Relaxed structures: Cmcm CrB(010) on P63/mmc Ru(10-10)

4 cells of CrB(010) on 3 of Ru(10-10), with [101] along [0001]; the film is strained by +4.0% and −1.3% in the plane and −0.4% along its normal. The learned potential PET-MAD placed the film on the substrate, for up to three pairs of terminations. DFT then relaxed up to 6 Å on each side of the interface, with the rest of the substrate held and the rest of the film rigid, and the same atoms of each slab alone.

The interface (24 B, 24 Cr and 30 Ru atoms), relaxed in r2SCAN+rVV10:
78
Lattice="0 4.2669 0 -8.0975 0 0 0 0 35.84" pbc="T T F"
Ru -8.097 3.196 7.088
Ru -5.397 3.196 7.088
Ru -2.698 3.196 7.088
Ru -6.746 1.063 7.749
Ru -4.047 1.063 7.749
Ru -1.348 1.063 7.749
Ru -6.749 3.199 9.273
Ru -4.05 3.199 9.273
Ru -1.35 3.199 9.273
Ru -5.399 1.065 10.043
Ru -2.699 1.065 10.043
Ru 0 1.065 10.043
Ru -5.399 3.2 11.627
Ru -2.7 3.2 11.627
Ru -0.001 3.2 11.627
Ru -6.758 1.062 12.386
Ru -4.049 1.066 12.382
Ru -1.341 1.07 12.386
Ru -6.762 3.194 13.98
Ru -4.05 3.2 13.961
Ru -1.337 3.205 13.98
Ru -5.404 1.071 14.657
Ru -2.695 1.062 14.657
Ru -0.001 1.066 14.771
Ru -5.388 3.22 16.256
Ru -2.71 3.179 16.255
Ru -0.001 3.2 16.525
Ru -4.049 1.066 16.89
Ru -6.653 1.081 16.973
Ru -1.446 1.052 16.973
B -5.102 2.173 18.351
B -2.995 4.227 18.351
B -0.981 2.241 18.544
B -7.116 4.159 18.545
Cr -3.014 2.181 18.978
Cr -5.083 4.219 18.979
Cr -7.096 2.144 19.111
Cr -1.001 4.256 19.111
Cr -5.066 2.136 20.604
Cr -3.031 4.264 20.603
Cr -7.098 0.02 20.681
Cr -0.999 2.113 20.68
B -3.036 2.136 21.24
B -5.061 4.264 21.24
B -7.08 2.138 21.307
B -1.017 4.262 21.307
B -4.048 3.2 22.249
B -6.061 1.066 22.277
B -2.036 1.067 22.277
B 0 3.2 22.301
Cr -4.048 1.067 22.874
Cr 0 1.067 22.904
Cr -6.059 3.196 22.897
Cr -2.037 3.204 22.897
Cr -6.073 1.067 24.521
Cr -2.024 1.067 24.521
Cr -4.048 3.2 24.521
Cr 0.001 3.2 24.521
B -4.049 1.066 25.137
B 0 1.066 25.137
B -6.073 3.2 25.137
B -2.025 3.2 25.137
B -5.062 2.133 26.188
B -1.013 2.133 26.188
B -7.086 4.266 26.188
B -3.037 4.266 26.188
Cr -7.085 2.132 26.735
Cr -3.037 2.132 26.735
Cr -5.061 4.266 26.735
Cr -1.012 4.266 26.735
Cr -7.084 0.002 28.463
Cr -3.035 0.002 28.463
Cr -5.059 2.135 28.463
Cr -1.011 2.135 28.463
B -5.059 0.001 28.802
B -1.011 0.001 28.802
B -7.084 2.134 28.802
B -3.035 2.134 28.802

The strained slab of Cmcm CrB(010) alone (24 B and 24 Cr atoms), relaxed in r2SCAN+rVV10:
48
Lattice="0 4.2669 0 -8.0975 0 0 0 0 24" pbc="T T F"
B -7.083 0.002 6.851
B -3.034 0.002 6.851
B -5.058 2.135 6.851
B -1.009 2.135 6.851
Cr -5.058 0.002 7.277
Cr -1.009 0.002 7.277
Cr -7.082 2.136 7.277
Cr -3.034 2.136 7.277
Cr -7.083 0.002 8.958
Cr -3.034 0.002 8.958
Cr -5.058 2.135 8.958
Cr -1.009 2.135 8.958
B -5.058 0.002 9.546
B -1.01 0.002 9.546
B -7.083 2.135 9.546
B -3.034 2.135 9.546
B -6.07 1.069 10.565
B -2.022 1.069 10.565
B -8.095 3.202 10.565
B -4.046 3.202 10.565
Cr -8.095 1.069 11.18
Cr -4.046 1.069 11.18
Cr -6.07 3.202 11.18
Cr -2.022 3.202 11.18
Cr -6.07 1.069 12.806
Cr -2.021 1.069 12.806
Cr -8.095 3.202 12.806
Cr -4.046 3.202 12.806
B -8.095 1.068 13.421
B -4.047 1.068 13.421
B -6.071 3.202 13.421
B -2.022 3.202 13.421
B -7.084 0.001 14.473
B -3.035 0.001 14.473
B -5.059 2.135 14.473
B -1.011 2.135 14.473
Cr -5.059 0.001 15.02
Cr -1.01 0.001 15.02
Cr -7.083 2.134 15.02
Cr -3.034 2.134 15.02
Cr -7.082 0.004 16.748
Cr -3.033 0.004 16.748
Cr -5.057 2.137 16.748
Cr -1.008 2.137 16.748
B -5.057 0.003 17.087
B -1.008 0.003 17.087
B -7.081 2.136 17.087
B -3.033 2.136 17.087

The interface (24 B, 24 Cr and 30 Ru atoms), relaxed in r2SCAN+rVV10:
78
Lattice="0 4.2669 0 -8.0975 0 0 0 0 35.84" pbc="T T F"
Ru -8.097 3.196 7.131
Ru -5.397 3.196 7.131
Ru -2.698 3.196 7.131
Ru -6.746 1.063 7.793
Ru -4.047 1.063 7.793
Ru -1.348 1.063 7.793
Ru -6.749 3.199 9.317
Ru -4.05 3.199 9.317
Ru -1.35 3.199 9.317
Ru -5.399 1.065 10.086
Ru -2.699 1.065 10.086
Ru 0 1.065 10.086
Ru -5.399 3.2 11.671
Ru -2.7 3.2 11.671
Ru -0.001 3.2 11.671
Ru -6.736 1.058 12.426
Ru -1.362 1.056 12.43
Ru -4.048 1.054 12.464
Ru -6.724 3.178 13.981
Ru -1.373 3.176 13.988
Ru -4.046 3.177 14.083
Ru -0.001 1.042 14.637
Ru -5.405 1.043 14.802
Ru -2.69 1.041 14.82
Ru -8.095 3.183 16.227
Ru -5.379 3.156 16.363
Ru -2.72 3.151 16.385
Ru -1.254 1.023 17.012
Ru -6.83 1.058 16.995
Ru -4.061 0.992 17.192
Cr -0.076 2.934 18.817
Cr -4.096 2.961 18.861
Cr -6.082 0.76 19.01
Cr -2.117 0.802 19.018
B -4.1 0.808 19.527
B -0.053 0.799 19.471
B -6.13 2.918 19.538
B -2.084 2.937 19.552
B -5.096 1.881 20.548
B -1.046 1.872 20.51
B -7.163 3.969 20.501
B -3.113 3.976 20.563
Cr -7.135 1.844 21.151
Cr -3.091 1.86 21.184
Cr -5.119 3.983 21.179
Cr -1.063 3.996 21.153
Cr -5.117 1.858 22.786
Cr -1.066 1.854 22.779
Cr -7.139 3.984 22.779
Cr -3.088 3.986 22.79
B -7.139 1.853 23.403
B -3.09 1.853 23.403
B -5.115 3.986 23.403
B -1.066 3.986 23.403
B -6.127 0.787 24.413
B -2.079 0.787 24.413
B -4.103 2.92 24.413
B -0.054 2.92 24.413
Cr -4.103 0.788 25.033
Cr -0.054 0.788 25.033
Cr -6.127 2.921 25.033
Cr -2.078 2.921 25.033
Cr -6.125 0.786 26.632
Cr -2.077 0.786 26.632
Cr -4.101 2.919 26.632
Cr -0.052 2.919 26.632
B -4.103 0.785 27.271
B -0.054 0.785 27.271
B -6.127 2.919 27.271
B -2.078 2.919 27.271
B -5.116 1.852 28.342
B -1.067 1.852 28.342
B -7.14 3.985 28.342
B -3.091 3.985 28.342
Cr -7.14 1.853 28.775
Cr -3.092 1.853 28.775
Cr -5.116 3.986 28.775
Cr -1.067 3.986 28.775

The strained slab of Cmcm CrB(010) alone (24 B and 24 Cr atoms), relaxed in r2SCAN+rVV10:
48
Lattice="0 4.2669 0 -8.0975 0 0 0 0 23.04" pbc="T T F"
Cr -6.099 0.564 6.643
Cr -2.05 0.564 6.643
Cr -4.075 2.698 6.643
Cr -0.026 2.698 6.643
B -4.075 0.564 7.091
B -0.026 0.564 7.091
B -6.099 2.698 7.091
B -2.05 2.698 7.091
B -5.087 1.631 8.127
B -1.038 1.631 8.127
B -7.111 3.764 8.127
B -3.063 3.764 8.127
Cr -7.111 1.631 8.79
Cr -3.063 1.631 8.79
Cr -5.087 3.764 8.79
Cr -1.038 3.764 8.79
Cr -5.087 1.631 10.39
Cr -1.038 1.631 10.39
Cr -7.111 3.764 10.39
Cr -3.063 3.764 10.39
B -7.111 1.631 11.016
B -3.063 1.631 11.016
B -5.087 3.764 11.016
B -1.038 3.764 11.016
B -6.1 0.565 12.026
B -2.051 0.565 12.026
B -4.075 2.698 12.026
B -0.026 2.698 12.026
Cr -4.075 0.566 12.646
Cr -0.026 0.566 12.646
Cr -6.099 2.699 12.646
Cr -2.051 2.699 12.646
Cr -6.098 0.564 14.245
Cr -2.049 0.564 14.245
Cr -4.073 2.697 14.245
Cr -0.025 2.697 14.245
B -4.075 0.563 14.884
B -0.026 0.563 14.884
B -6.099 2.696 14.884
B -2.05 2.696 14.884
B -5.088 1.629 15.955
B -1.039 1.629 15.955
B -7.112 3.763 15.955
B -3.063 3.763 15.955
Cr -7.113 1.63 16.388
Cr -3.064 1.63 16.388
Cr -5.088 3.764 16.388
Cr -1.04 3.764 16.388
